Relaxed structures from a DFT study of Br on S's site in free-standing monolayer 1T-HfS2

They can include metastable forms and reference structures, such as a clean host or a free molecule. Learned potentials proposed many of the starting structures, and made any amorphous part.

A slab (BrHf36S71, charge +2, net moment 1 μB), relaxed in r2SCAN+rVV10:
108
Lattice="21.7999 0 0 -10.8999 18.8793 0 0 0 19" pbc="T T F"
S 3.68 4.221 7.946
S 18.121 4.222 7.945
S 10.901 16.726 7.945
S 1.792 1.065 7.99
S 5.452 1.055 7.974
S 9.085 1.054 7.975
S 12.715 1.054 7.973
S 16.348 1.057 7.971
S 20.012 1.066 7.986
S 0.001 4.162 7.99
S 7.275 4.201 7.984
S 10.9 4.202 7.982
S 14.526 4.202 7.982
S -1.824 7.34 7.973
S 1.824 7.34 7.973
S 5.46 7.345 7.983
S 9.087 7.344 7.992
S 12.713 7.344 7.991
S 16.341 7.346 7.983
S -3.638 10.487 7.974
S 0 10.489 7.965
S 3.639 10.487 7.974
S 7.273 10.485 7.982
S 10.9 10.485 7.992
S 14.528 10.486 7.983
S -5.453 13.631 7.975
S -1.817 13.635 7.969
S 1.817 13.634 7.968
S 5.454 13.631 7.974
S 9.085 13.626 7.984
S 12.716 13.626 7.985
S -7.271 16.776 7.975
S -3.632 16.781 7.967
S 0 16.782 7.969
S 3.633 16.781 7.964
S 7.273 16.775 7.972
Hf 1.934 3.216 9.312
Hf 19.864 3.215 9.312
Hf 10.901 18.746 9.306
Hf 5.498 3.141 9.432
Hf 9.095 3.147 9.418
Hf 12.703 3.147 9.417
Hf 16.3 3.143 9.43
Hf -3.655 6.337 9.431
Hf 0.001 6.305 9.399
Hf 3.658 6.337 9.432
Hf 7.279 6.299 9.432
Hf 10.9 6.297 9.433
Hf 14.522 6.3 9.431
Hf -1.813 9.45 9.401
Hf 1.814 9.449 9.4
Hf 9.087 9.438 9.433
Hf 12.714 9.439 9.433
Hf -5.457 9.451 9.418
Hf 5.458 9.451 9.418
Hf -7.261 12.576 9.419
Hf -3.629 12.588 9.408
Hf 0.001 12.59 9.406
Hf 3.63 12.588 9.407
Hf 7.262 12.576 9.418
Hf 10.9 12.574 9.432
Hf -9.057 15.694 9.433
Hf -5.439 15.73 9.403
Hf -1.812 15.73 9.407
Hf 1.813 15.73 9.405
Hf 5.44 15.73 9.4
Hf 9.057 15.695 9.433
Hf -7.255 18.872 9.402
Hf -3.625 18.871 9.403
Hf 0.001 18.875 9.407
Hf 3.626 18.871 9.4
Hf 7.256 18.873 9.396
S 3.624 2.112 10.825
S 18.176 2.111 10.822
S -1.824 5.228 10.824
S 1.824 5.229 10.824
S 0.001 8.385 10.84
S -1.814 11.536 10.844
S 1.815 11.536 10.844
S -3.632 14.685 10.845
S 0.001 14.684 10.846
S 3.633 14.686 10.843
S -9.101 17.833 10.824
S -5.454 17.833 10.843
S -1.817 17.829 10.845
S 1.82 17.829 10.843
S 5.456 17.833 10.838
S 9.1 17.834 10.822
S 7.274 2.088 10.859
S 10.901 2.091 10.855
S 14.526 2.088 10.857
S 5.451 5.245 10.857
S 9.085 5.239 10.865
S 12.716 5.239 10.864
S 16.349 5.245 10.856
S -3.628 8.401 10.858
S 3.629 8.401 10.858
S 7.264 8.394 10.865
S 10.9 8.391 10.871
S 14.537 8.394 10.864
S -5.444 11.54 10.856
S 5.445 11.54 10.855
S 9.079 11.539 10.865
S 12.721 11.538 10.865
S -7.255 14.682 10.86
S 7.255 14.682 10.858
S 10.9 14.682 10.859
Br 0.001 2.095 11.055

A slab (BrHf36S71, charge +1), relaxed in r2SCAN+rVV10:
108
Lattice="21.7999 0 0 -10.8999 18.8793 0 0 0 19" pbc="T T F"
S 3.683 4.223 7.948
S 18.118 4.223 7.947
S 1.789 1.064 7.992
S 5.452 1.057 7.978
S 9.085 1.055 7.979
S 12.716 1.055 7.979
S 16.349 1.057 7.978
S 20.012 1.064 7.992
S 0.001 4.163 7.99
S 7.275 4.202 7.99
S 10.901 4.204 7.989
S 14.527 4.202 7.99
S -1.825 7.34 7.976
S 1.826 7.34 7.976
S 5.46 7.345 7.991
S 9.087 7.345 8.002
S 12.714 7.345 8.002
S 16.341 7.346 7.991
S -3.64 10.487 7.981
S 0.001 10.489 7.969
S 3.641 10.487 7.981
S 7.274 10.485 7.993
S 10.9 10.485 8.005
S 14.526 10.485 7.993
S -5.455 13.63 7.982
S -1.817 13.634 7.974
S 1.818 13.634 7.974
S 5.456 13.63 7.983
S 9.086 13.625 7.995
S 12.715 13.626 7.995
S 10.901 16.724 7.953
S -7.273 16.774 7.981
S -3.633 16.781 7.97
S 0.001 16.782 7.973
S 3.634 16.781 7.97
S 7.275 16.774 7.98
Hf 1.936 3.218 9.308
Hf 19.862 3.217 9.308
Hf 10.901 18.742 9.31
Hf 5.5 3.141 9.438
Hf 9.096 3.147 9.423
Hf 12.703 3.147 9.423
Hf 16.299 3.143 9.438
Hf -3.655 6.339 9.438
Hf 0.001 6.306 9.398
Hf 3.658 6.339 9.438
Hf 7.279 6.299 9.44
Hf 10.901 6.297 9.442
Hf 14.522 6.3 9.44
Hf 9.087 9.437 9.445
Hf 12.713 9.438 9.444
Hf -5.457 9.451 9.425
Hf -1.813 9.451 9.404
Hf 1.814 9.451 9.403
Hf 5.458 9.451 9.425
Hf -7.26 12.574 9.428
Hf -3.629 12.588 9.412
Hf 0 12.59 9.41
Hf 3.63 12.588 9.413
Hf 7.262 12.575 9.428
Hf 10.9 12.573 9.444
Hf -9.054 15.691 9.444
Hf -5.438 15.73 9.406
Hf -1.812 15.73 9.41
Hf 1.813 15.73 9.41
Hf 5.439 15.73 9.406
Hf 9.055 15.692 9.444
Hf -7.256 18.873 9.402
Hf -3.625 18.87 9.404
Hf 0.001 18.874 9.41
Hf 3.626 18.87 9.404
Hf 7.256 18.873 9.402
S 3.622 2.112 10.825
S 18.18 2.112 10.825
S -1.822 5.226 10.824
S 1.822 5.226 10.824
S 0.001 8.382 10.841
S -1.813 11.535 10.847
S 1.814 11.535 10.847
S -3.632 14.687 10.848
S 0.001 14.684 10.848
S 3.633 14.687 10.848
S -9.101 17.836 10.828
S -5.456 17.835 10.844
S -1.818 17.829 10.847
S 1.819 17.829 10.847
S 5.457 17.835 10.843
S 9.102 17.836 10.828
S 7.273 2.087 10.862
S 10.901 2.09 10.859
S 14.527 2.087 10.863
S 5.45 5.244 10.862
S 9.085 5.238 10.871
S 12.716 5.238 10.871
S 16.351 5.244 10.862
S -3.626 8.401 10.863
S 3.627 8.401 10.863
S 7.262 8.393 10.872
S 10.901 8.39 10.881
S 14.539 8.394 10.872
S -5.442 11.54 10.862
S 5.444 11.54 10.862
S 9.078 11.539 10.875
S 12.723 11.538 10.875
S -7.253 14.684 10.867
S 7.254 14.684 10.867
S 10.901 14.684 10.868
Br 0.001 2.098 11.053

A slab (BrHf36S71, net moment 1 μB), relaxed in r2SCAN+rVV10:
108
Lattice="21.7999 0 0 -10.8999 18.8793 0 0 0 19" pbc="T T F"
S 18.123 4.22 7.933
S 1.795 1.061 8.015
S 5.454 1.055 8
S 9.083 1.052 8
S 12.712 1.051 7.99
S 16.347 1.052 7.98
S 20.012 1.06 8.004
S 0.005 4.165 8.002
S 3.682 4.22 7.954
S 7.274 4.202 8.006
S 10.896 4.201 7.989
S 14.523 4.201 7.986
S -1.821 7.344 7.975
S 1.829 7.343 7.985
S 5.461 7.346 8.002
S 9.084 7.345 8.007
S 12.71 7.346 7.998
S 16.339 7.348 7.983
S -3.637 10.493 7.985
S 0.003 10.492 7.975
S 3.641 10.489 7.994
S 7.272 10.487 7.995
S 10.898 10.488 8.007
S 14.526 10.491 7.986
S -5.453 13.636 7.997
S -1.817 13.638 7.991
S 1.818 13.636 7.99
S 5.454 13.631 7.996
S 9.086 13.625 8.004
S 12.714 13.628 8.005
S 10.902 16.728 7.956
S -7.27 16.776 8
S -3.634 16.783 7.989
S -0.001 16.782 7.994
S 3.633 16.779 7.979
S 7.273 16.772 7.99
Hf 1.941 3.219 9.332
Hf 19.859 3.219 9.317
Hf 10.9 18.737 9.333
Hf 9.096 3.148 9.438
Hf 12.703 3.149 9.427
Hf 16.3 3.144 9.432
Hf -3.655 6.339 9.429
Hf 0 6.304 9.403
Hf 3.657 6.337 9.45
Hf 10.901 6.298 9.444
Hf 14.523 6.3 9.431
Hf -1.814 9.449 9.41
Hf 1.815 9.448 9.417
Hf 9.087 9.438 9.45
Hf 12.713 9.438 9.442
Hf -5.458 9.451 9.422
Hf 5.458 9.45 9.437
Hf -7.261 12.575 9.436
Hf -3.63 12.589 9.426
Hf 0.001 12.589 9.426
Hf 3.631 12.588 9.429
Hf 7.262 12.575 9.439
Hf -5.441 15.732 9.431
Hf -1.814 15.731 9.433
Hf 1.814 15.732 9.429
Hf 5.442 15.731 9.421
Hf -7.258 18.875 9.426
Hf -3.627 18.873 9.432
Hf 0.001 18.876 9.43
Hf 3.628 18.873 9.415
Hf 7.259 18.875 9.409
Hf 5.499 3.143 9.456
Hf 7.278 6.3 9.45
Hf 10.901 12.574 9.451
Hf -9.055 15.692 9.457
Hf 9.057 15.692 9.453
S 3.624 2.114 10.849
S 18.174 2.115 10.83
S -1.827 5.232 10.827
S 1.82 5.233 10.839
S -9.101 17.832 10.85
S 9.097 17.834 10.842
S 7.275 2.093 10.892
S 10.905 2.094 10.873
S 14.531 2.093 10.873
S 5.453 5.249 10.879
S 9.088 5.242 10.882
S 12.72 5.241 10.871
S 16.348 5.247 10.856
S -3.63 8.397 10.869
S -0.002 8.382 10.85
S 3.628 8.4 10.884
S 7.264 8.395 10.883
S 10.903 8.39 10.891
S 14.539 8.392 10.869
S -5.443 11.536 10.869
S -1.815 11.533 10.859
S 1.815 11.535 10.863
S 5.444 11.541 10.876
S 9.079 11.538 10.884
S 12.723 11.535 10.881
S -7.257 14.681 10.891
S -3.632 14.683 10.869
S 0.002 14.682 10.873
S 3.634 14.686 10.865
S 7.257 14.684 10.887
S 10.899 14.68 10.88
S -5.456 17.835 10.87
S -1.815 17.83 10.871
S 1.822 17.831 10.864
S 5.458 17.838 10.855
Br -0.003 2.101 11.067

A slab (BrHf36S71, charge +1), relaxed in HSE06:
108
Lattice="21.8967 0 0 -10.9484 18.9631 0 0 0 19" pbc="T T F"
S 1.796 1.071 7.995
S 5.477 1.063 7.98
S 9.125 1.061 7.983
S 12.772 1.061 7.983
S 16.42 1.064 7.98
S 20.101 1.07 7.994
S 0 4.181 7.995
S 3.701 4.244 7.951
S 7.307 4.222 7.996
S 10.949 4.223 7.995
S 14.59 4.222 7.996
S 18.197 4.243 7.95
S -1.834 7.372 7.982
S 1.834 7.372 7.982
S 5.485 7.378 7.996
S 9.127 7.377 8.007
S 12.77 7.376 8.008
S 16.412 7.378 7.996
S -3.656 10.532 7.984
S 0 10.534 7.973
S 3.656 10.532 7.984
S 7.306 10.531 7.995
S 10.949 10.531 8.007
S 14.591 10.531 7.995
S -5.479 13.691 7.984
S -1.825 13.695 7.975
S 1.826 13.695 7.975
S 5.48 13.691 7.984
S 9.126 13.686 7.996
S 12.771 13.686 7.996
S -7.306 16.849 7.981
S 7.306 16.849 7.98
S 10.948 16.798 7.952
S -3.65 16.856 7.972
S 0 16.857 7.975
S 3.65 16.856 7.972
Hf 1.949 3.233 9.308
Hf 19.947 3.232 9.307
Hf 10.949 18.822 9.308
Hf 5.526 3.156 9.439
Hf 9.137 3.161 9.424
Hf 12.758 3.161 9.425
Hf 16.369 3.157 9.438
Hf 0.001 6.333 9.4
Hf 7.311 6.327 9.443
Hf 10.949 6.325 9.444
Hf 14.586 6.328 9.443
Hf -3.672 6.369 9.439
Hf 3.674 6.369 9.439
Hf -5.482 9.494 9.425
Hf -1.821 9.493 9.405
Hf 1.821 9.493 9.405
Hf 5.483 9.494 9.425
Hf 9.127 9.479 9.444
Hf 12.77 9.48 9.444
Hf -7.293 12.63 9.425
Hf -3.645 12.645 9.41
Hf 0 12.647 9.409
Hf 3.646 12.645 9.41
Hf 7.293 12.63 9.425
Hf 10.948 12.629 9.442
Hf -9.095 15.76 9.439
Hf -5.463 15.801 9.404
Hf -1.82 15.8 9.408
Hf 1.821 15.8 9.408
Hf 5.463 15.8 9.404
Hf 9.095 15.761 9.439
Hf -7.288 18.957 9.398
Hf -3.641 18.954 9.403
Hf 0 18.958 9.409
Hf 3.642 18.954 9.403
Hf 7.289 18.958 9.397
S 3.637 2.122 10.821
S 18.26 2.121 10.82
S -1.831 5.248 10.821
S 1.832 5.249 10.821
S 0 8.419 10.839
S -1.822 11.588 10.843
S 1.822 11.588 10.843
S 0 14.749 10.843
S -3.648 14.752 10.842
S 3.649 14.752 10.842
S -9.142 17.915 10.821
S -5.481 17.914 10.837
S -1.827 17.908 10.842
S 1.827 17.908 10.842
S 5.482 17.914 10.837
S 9.142 17.915 10.82
S 7.305 2.096 10.86
S 10.948 2.099 10.856
S 14.592 2.096 10.86
S 5.474 5.267 10.86
S 9.125 5.261 10.87
S 12.772 5.261 10.87
S 16.423 5.267 10.86
S -3.643 8.438 10.86
S 3.644 8.439 10.861
S 7.294 8.432 10.87
S 10.949 8.428 10.878
S 14.603 8.432 10.87
S -5.467 11.593 10.857
S 5.468 11.593 10.857
S 9.118 11.591 10.869
S 12.779 11.591 10.87
S -7.286 14.75 10.86
S 7.287 14.749 10.86
S 10.949 14.75 10.86
Br 0 2.107 11.05

A slab (BrHf36S71, net moment 1 μB), relaxed in HSE06:
108
Lattice="21.8967 0 0 -10.9484 18.9631 0 0 0 19" pbc="T T F"
S 3.694 4.241 7.94
S 18.201 4.242 7.95
S 10.948 16.805 7.937
S 1.798 1.071 8.002
S 5.476 1.062 7.977
S 9.125 1.059 7.98
S 12.772 1.059 7.985
S 16.42 1.063 7.987
S 20.097 1.072 8.007
S -0.002 4.184 8.011
S 7.306 4.221 7.988
S 10.949 4.22 7.982
S 14.592 4.222 7.998
S -1.833 7.372 7.991
S 1.83 7.373 7.986
S 5.483 7.377 7.99
S 9.126 7.376 7.995
S 12.772 7.375 8
S 16.414 7.377 7.999
S -3.654 10.532 7.988
S -0.001 10.534 7.975
S 3.652 10.533 7.984
S 7.303 10.532 7.979
S 10.949 10.532 7.995
S 14.594 10.531 7.983
S -5.477 13.692 7.982
S -1.825 13.695 7.979
S 1.824 13.695 7.979
S 5.476 13.693 7.982
S 9.126 13.687 7.988
S 12.771 13.686 7.988
S -7.304 16.851 7.977
S -3.65 16.856 7.966
S 0 16.857 7.977
S 3.65 16.858 7.971
S 7.303 16.853 7.982
Hf 1.95 3.234 9.322
Hf 19.944 3.234 9.329
Hf 10.948 18.819 9.319
Hf 5.523 3.158 9.434
Hf 9.135 3.163 9.419
Hf 12.759 3.163 9.424
Hf 16.372 3.159 9.445
Hf 0 6.331 9.412
Hf 7.309 6.327 9.432
Hf 10.948 6.326 9.434
Hf 14.587 6.328 9.442
Hf -3.672 6.366 9.448
Hf 3.672 6.365 9.437
Hf -1.823 9.489 9.415
Hf 1.822 9.489 9.412
Hf 5.482 9.492 9.42
Hf 9.127 9.48 9.431
Hf 12.769 9.48 9.435
Hf 16.414 9.492 9.427
Hf -7.295 12.631 9.42
Hf -3.647 12.644 9.414
Hf 0 12.645 9.414
Hf 3.647 12.644 9.412
Hf 7.294 12.631 9.418
Hf 10.948 12.631 9.431
Hf -9.098 15.762 9.432
Hf -5.467 15.801 9.403
Hf -1.823 15.802 9.41
Hf 1.822 15.802 9.412
Hf 5.466 15.801 9.408
Hf 9.097 15.762 9.434
Hf -7.291 18.959 9.399
Hf -3.644 18.958 9.403
Hf 0 18.96 9.411
Hf 3.644 18.958 9.41
Hf 7.291 18.959 9.406
S 3.642 2.12 10.826
S 18.255 2.12 10.835
S -1.833 5.253 10.837
S 1.834 5.253 10.831
S 0.001 8.421 10.85
S -1.824 11.59 10.849
S 1.823 11.589 10.848
S -3.65 14.753 10.844
S 3.649 14.751 10.845
S -9.139 17.91 10.823
S -5.482 17.914 10.838
S -1.828 17.909 10.843
S 1.825 17.909 10.846
S 5.481 17.913 10.845
S 9.141 17.91 10.827
S 7.305 2.099 10.865
S 10.946 2.1 10.855
S 14.59 2.099 10.873
S 5.478 5.269 10.857
S 9.124 5.263 10.862
S 12.769 5.263 10.867
S 16.418 5.27 10.869
S -3.647 8.439 10.877
S 3.647 8.437 10.869
S 7.296 8.432 10.861
S 10.947 8.429 10.876
S 14.599 8.434 10.869
S -5.47 11.594 10.857
S 5.469 11.592 10.853
S 9.119 11.59 10.86
S 12.777 11.591 10.862
S -7.29 14.749 10.864
S 7.29 14.748 10.866
S 10.949 14.746 10.855
S -0.001 14.75 10.851
Br 0.002 2.104 11.063

A slab (BrHf36S71, charge -1), relaxed in r2SCAN+rVV10:
108
Lattice="21.7999 0 0 -10.8999 18.8793 0 0 0 19" pbc="T T F"
S 3.673 4.22 7.929
S 18.127 4.22 7.93
S 10.9 16.736 7.933
S 1.793 1.064 8.009
S 5.451 1.055 7.98
S 9.085 1.052 7.978
S 12.717 1.053 7.978
S 16.35 1.056 7.979
S 20.008 1.064 8.008
S 0 4.17 8.007
S 7.273 4.203 7.983
S 10.901 4.2 7.965
S 14.528 4.203 7.983
S -1.821 7.342 7.979
S 1.822 7.341 7.979
S 5.459 7.345 7.983
S 9.086 7.344 7.985
S 12.717 7.344 7.985
S 16.342 7.346 7.983
S -3.635 10.489 7.979
S 0.001 10.488 7.963
S 3.637 10.489 7.979
S 7.27 10.488 7.968
S 10.901 10.489 7.987
S 14.531 10.488 7.968
S -5.451 13.634 7.98
S -1.817 13.636 7.977
S 1.818 13.636 7.977
S 5.453 13.634 7.981
S 9.087 13.627 7.986
S 12.715 13.627 7.986
S -7.27 16.779 7.981
S -3.634 16.783 7.963
S 0.001 16.783 7.976
S 3.635 16.783 7.964
S 7.272 16.779 7.981
Hf 1.942 3.22 9.331
Hf 19.858 3.22 9.33
Hf 10.901 18.735 9.332
Hf 10.9 -0.001 9.414
Hf 5.497 3.146 9.436
Hf 9.094 3.149 9.417
Hf 12.704 3.15 9.418
Hf 16.303 3.146 9.436
Hf -3.654 6.336 9.435
Hf 0 6.302 9.41
Hf 3.656 6.335 9.436
Hf 7.277 6.3 9.427
Hf 10.901 6.298 9.426
Hf 14.525 6.3 9.427
Hf -1.814 9.447 9.411
Hf 1.816 9.446 9.411
Hf 5.457 9.449 9.419
Hf 9.088 9.438 9.427
Hf 12.714 9.438 9.428
Hf -5.457 9.45 9.419
Hf -7.261 12.577 9.42
Hf -3.631 12.589 9.415
Hf 0.001 12.588 9.415
Hf 3.631 12.589 9.415
Hf 7.263 12.575 9.421
Hf 10.901 12.576 9.43
Hf -9.057 15.695 9.438
Hf -5.443 15.733 9.412
Hf -1.815 15.733 9.415
Hf 1.815 15.733 9.415
Hf 5.445 15.732 9.412
Hf 9.059 15.694 9.439
Hf -7.259 18.876 9.412
Hf -3.629 18.877 9.41
Hf 3.63 18.876 9.41
Hf 7.261 18.877 9.41
S 3.63 2.112 10.839
S 18.171 2.112 10.838
S -1.826 5.236 10.837
S 1.827 5.235 10.838
S -9.096 17.829 10.841
S 9.097 17.829 10.84
S 7.274 2.094 10.88
S 10.9 2.093 10.856
S 14.527 2.093 10.878
S 5.458 5.249 10.862
S 9.086 5.242 10.862
S 12.715 5.242 10.862
S 16.344 5.25 10.862
S -3.631 8.4 10.879
S 0.001 8.385 10.852
S 3.632 8.399 10.88
S 7.265 8.394 10.863
S 10.901 8.391 10.879
S 14.536 8.395 10.863
S -5.444 11.542 10.859
S -1.815 11.538 10.853
S 1.817 11.538 10.853
S 5.445 11.541 10.859
S 9.08 11.538 10.865
S 12.721 11.538 10.865
S -7.258 14.683 10.881
S -3.632 14.686 10.854
S 0 14.685 10.864
S 3.633 14.686 10.853
S 7.259 14.682 10.881
S 10.901 14.677 10.865
S -5.455 17.835 10.853
S -1.816 17.831 10.852
S 1.817 17.831 10.852
S 5.456 17.835 10.852
Br 0.002 2.1 11.071

A slab (BrHf36S71, charge -2, net moment 1 μB), relaxed in r2SCAN+rVV10:
108
Lattice="21.7999 0 0 -10.8999 18.8793 0 0 0 19" pbc="T T F"
S 3.674 4.217 7.94
S 18.127 4.218 7.925
S 10.902 16.734 7.94
S 1.796 1.063 8.018
S 5.452 1.054 7.989
S 9.082 1.051 7.992
S 12.712 1.05 7.978
S 16.349 1.053 7.976
S 20.011 1.061 8.001
S 0.005 4.167 8.009
S 7.272 4.201 7.995
S 10.896 4.198 7.974
S 14.525 4.203 7.98
S -1.82 7.344 7.977
S 1.824 7.341 7.977
S 5.46 7.344 7.992
S 9.083 7.343 7.988
S 12.713 7.345 7.988
S 16.341 7.347 7.975
S -3.635 10.492 7.984
S 0.001 10.489 7.971
S 3.637 10.488 7.986
S 7.269 10.486 7.976
S 10.9 10.488 7.993
S 14.529 10.49 7.975
S -5.451 13.636 7.992
S -1.818 13.637 7.984
S 1.816 13.635 7.985
S 5.452 13.631 7.981
S 9.088 13.626 7.992
S 12.716 13.628 7.989
S -7.268 16.779 7.993
S -3.636 16.783 7.982
S -0.002 16.781 7.988
S 3.632 16.78 7.97
S 7.273 16.775 7.982
Hf 1.944 3.22 9.343
Hf 19.86 3.222 9.329
Hf 10.904 18.735 9.34
Hf 18.163 -0.002 9.409
Hf 9.095 3.148 9.431
Hf 12.705 3.149 9.422
Hf 16.305 3.147 9.431
Hf -3.654 6.336 9.431
Hf 0 6.302 9.412
Hf 3.656 6.334 9.444
Hf 7.277 6.299 9.439
Hf 10.901 6.298 9.433
Hf 14.526 6.3 9.427
Hf -1.814 9.446 9.417
Hf 1.816 9.444 9.419
Hf 5.458 9.448 9.428
Hf 9.088 9.438 9.436
Hf 12.715 9.439 9.434
Hf -5.455 9.451 9.423
Hf -7.26 12.577 9.432
Hf -3.63 12.589 9.428
Hf 0 12.588 9.427
Hf 3.631 12.587 9.424
Hf 7.264 12.575 9.428
Hf 10.903 12.576 9.439
Hf -9.055 15.695 9.449
Hf -5.443 15.733 9.43
Hf -1.816 15.733 9.432
Hf 1.816 15.732 9.426
Hf 5.446 15.731 9.417
Hf 9.062 15.694 9.443
Hf -7.258 18.875 9.426
Hf -3.629 18.877 9.429
Hf 0 18.877 9.427
Hf 3.63 18.876 9.414
Hf 5.496 3.145 9.45
S 18.172 2.115 10.837
S -1.826 5.235 10.843
S 1.826 5.237 10.848
S 9.097 17.83 10.845
S 3.63 2.114 10.855
S 7.277 2.096 10.896
S 10.904 2.095 10.869
S 14.532 2.095 10.878
S 9.089 5.243 10.875
S 12.72 5.243 10.872
S 16.347 5.248 10.86
S 5.459 5.251 10.883
S -3.629 8.397 10.881
S 0.001 8.384 10.859
S 3.634 8.4 10.889
S 7.267 8.396 10.876
S 10.904 8.391 10.887
S 14.538 8.393 10.868
S -5.443 11.539 10.876
S -1.813 11.535 10.866
S 1.819 11.537 10.87
S 5.447 11.54 10.869
S 9.081 11.538 10.88
S 12.723 11.536 10.876
S -7.257 14.682 10.896
S -3.631 14.685 10.873
S 0.005 14.685 10.877
S 3.636 14.687 10.863
S 7.261 14.684 10.887
S 10.901 14.678 10.876
S -9.097 17.83 10.859
S -5.454 17.836 10.873
S -1.813 17.832 10.877
S 1.822 17.832 10.863
S 5.46 17.838 10.86
Br -0.002 2.1 11.075

A slab (BrHf36S71, charge +1), relaxed in rev-vdW-DF2:
108
Lattice="21.7761 0 0 -10.888 18.8586 0 0 0 19" pbc="T T F"
S 3.683 4.221 7.936
S 18.094 4.221 7.935
S 10.888 16.701 7.941
S 1.788 1.062 7.978
S 5.447 1.058 7.964
S 9.075 1.055 7.965
S 12.702 1.055 7.965
S 16.33 1.058 7.964
S 19.989 1.062 7.978
S 0 4.159 7.976
S 7.267 4.199 7.979
S 10.888 4.201 7.977
S 14.51 4.199 7.979
S -1.826 7.332 7.963
S 1.826 7.331 7.963
S 5.455 7.337 7.98
S 9.078 7.337 7.992
S 12.699 7.337 7.992
S 16.321 7.337 7.98
S -3.637 10.475 7.966
S 0 10.477 7.952
S 3.638 10.475 7.966
S 7.267 10.473 7.981
S 10.888 10.473 7.995
S 14.509 10.473 7.98
S -5.451 13.615 7.968
S -1.816 13.619 7.956
S 1.816 13.619 7.956
S 5.451 13.615 7.968
S 9.077 13.61 7.984
S 12.7 13.61 7.984
S -7.267 16.754 7.967
S -3.63 16.763 7.953
S 0 16.764 7.956
S 3.63 16.763 7.953
S 7.268 16.754 7.967
Hf 1.937 3.216 9.304
Hf 19.837 3.215 9.304
Hf 10.889 18.718 9.306
Hf 5.496 3.137 9.441
Hf 9.087 3.144 9.422
Hf 12.688 3.144 9.423
Hf 16.278 3.139 9.441
Hf -3.652 6.335 9.441
Hf 0.001 6.299 9.396
Hf 3.654 6.335 9.441
Hf 7.271 6.292 9.443
Hf 10.889 6.291 9.445
Hf 14.506 6.293 9.443
Hf -5.452 9.442 9.425
Hf -1.811 9.44 9.399
Hf 1.811 9.44 9.399
Hf 5.453 9.442 9.425
Hf 9.077 9.427 9.448
Hf 12.699 9.428 9.447
Hf -7.252 12.56 9.427
Hf -3.625 12.575 9.408
Hf 0 12.577 9.405
Hf 3.625 12.575 9.408
Hf 7.253 12.56 9.427
Hf 10.888 12.559 9.447
Hf -9.043 15.672 9.447
Hf -5.432 15.714 9.402
Hf -1.81 15.713 9.406
Hf 1.811 15.713 9.406
Hf 5.433 15.714 9.402
Hf 9.043 15.673 9.446
Hf -3.621 18.849 9.4
Hf 3.622 18.849 9.4
Hf -7.248 18.852 9.4
Hf 0 18.853 9.406
Hf 7.249 18.853 9.4
S 3.617 2.109 10.836
S 18.16 2.109 10.836
S -1.819 5.221 10.835
S 1.819 5.221 10.835
S -9.09 17.817 10.839
S 9.091 17.817 10.839
S 7.266 2.083 10.875
S 10.888 2.087 10.871
S 14.51 2.083 10.875
S 5.444 5.239 10.877
S 9.075 5.231 10.885
S 12.702 5.231 10.885
S 16.332 5.239 10.876
S -3.621 8.394 10.876
S 0 8.375 10.851
S 3.622 8.394 10.876
S 7.253 8.385 10.887
S 10.888 8.381 10.897
S 14.524 8.386 10.887
S -5.435 11.529 10.874
S -1.811 11.524 10.855
S 1.811 11.524 10.855
S 5.436 11.528 10.874
S 9.067 11.527 10.89
S 12.71 11.526 10.889
S -7.243 14.668 10.879
S -3.627 14.671 10.856
S 0 14.668 10.856
S 3.628 14.671 10.856
S 7.243 14.668 10.88
S 10.888 14.668 10.882
S -5.448 17.815 10.853
S -1.816 17.809 10.855
S 1.817 17.809 10.855
S 5.449 17.815 10.853
Br 0.001 2.096 11.065
